Relaxed crystal structures

PbTi2O5 (Pmmn), relaxed in HSE06:
{"group": "Pmmn", "origin": 2, "cell": {"a": 3.706, "b": 11.576, "c": 5.297}, "sites": [["Pb", "2a", 0.25, 0.25, 0.1064], ["Ti", "4e", 0.25, 0.5981, 0.4105], ["O", "2b", 0.25, 0.75, 0.5529], ["O", "4e", 0.25, 0.0733, 0.479], ["O", "4e", 0.25, 0.622, 0.0952]]}

TiNbSbO6 (Cc), relaxed in HSE06:
{"group": "Cc", "cell": {"a": 16.533, "b": 4.851, "c": 5.532, "beta": 92.05}, "sites": [["Ti", "4a", 0.826, 0.2304, 0.324], ["Nb", "4a", 0.1743, 0.2394, 0.1787], ["Sb", "4a", -0.0048, 0.3046, 0.7434], ["O", "4a", 0.1315, 0.0399, 0.4207], ["O", "4a", 0.8559, 0.0349, 0.0777], ["O", "4a", 0.775, 0.4476, 0.6536], ["O", "4a", 0.2146, 0.4404, 0.8479], ["O", "4a", 0.9272, 0.4157, 0.4077], ["O", "4a", 0.0649, 0.4192, 0.0783]]}

TiNb2O7 (Cm), relaxed in HSE06:
{"group": "Cm", "cell": {"a": 20.38, "b": 3.788, "c": 11.899, "beta": 120.13}, "sites": [["Nb", "2a", 0, 0, 0], ["Nb", "2a", 0.1806, 0, -0.0118], ["Nb", "2a", 0.8233, 0, 1.0217], ["Nb", "2a", 0.1158, 0, 0.3682], ["Nb", "2a", 0.8869, 0, 0.6269], ["Ti", "2a", 0.9258, 0, 0.3799], ["Ti", "2a", 0.0726, 0, 0.6252], ["Ti", "2a", 0.2968, 0, 0.3546], ["Nb", "2a", 0.7063, 0, 0.6441], ["O", "2a", 0.4985, 0, -0.0073], ["O", "2a", 0.0988, 0, 0.0106], ["O", "2a", 0.9011, 0, -0.012], ["O", "2a", 0.2931, 0, 0.0025], ["O", "2a", 0.7109, 0, 0.0018], ["O", "2a", 0.0495, 0, 0.1941], ["O", "2a", 0.9477, 0, 0.8001], ["O", "2a", 0.8796, 0, 0.1981], ["O", "2a", 0.1267, 0, 0.808], ["O", "2a", 0.2477, 0, 0.1894], ["O", "2a", 0.7545, 0, 0.8142], ["O", "2a", 0.0256, 0, 0.428], ["O", "2a", 0.9743, 0, 0.5842], ["O", "2a", 0.2067, 0, 0.3763], ["O", "2a", 0.7889, 0, 0.617], ["O", "2a", 0.8265, 0, 0.4034], ["O", "2a", 0.1746, 0, 0.5978], ["O", "2a", 0.4019, 0, 0.377], ["O", "2a", 0.5983, 0, 0.6276], ["O", "2a", 0.3718, 0, 0.5822], ["O", "2a", 0.6256, 0, 0.4204]]}

Ca3Ti2O7 (I4/mmm), relaxed in HSE06:
{"group": "I4/mmm", "cell": {"a": 3.835, "c": 19.446}, "sites": [["Ca", "2a", 0, 0, 0], ["Ca", "4e", 0, 0, 0.1853], ["Ti", "4e", 0, 0, 0.3994], ["O", "2b", 0, 0, 0.5], ["O", "4e", 0, 0, 0.3008], ["O", "8g", 0, 0.5, 0.0987]]}
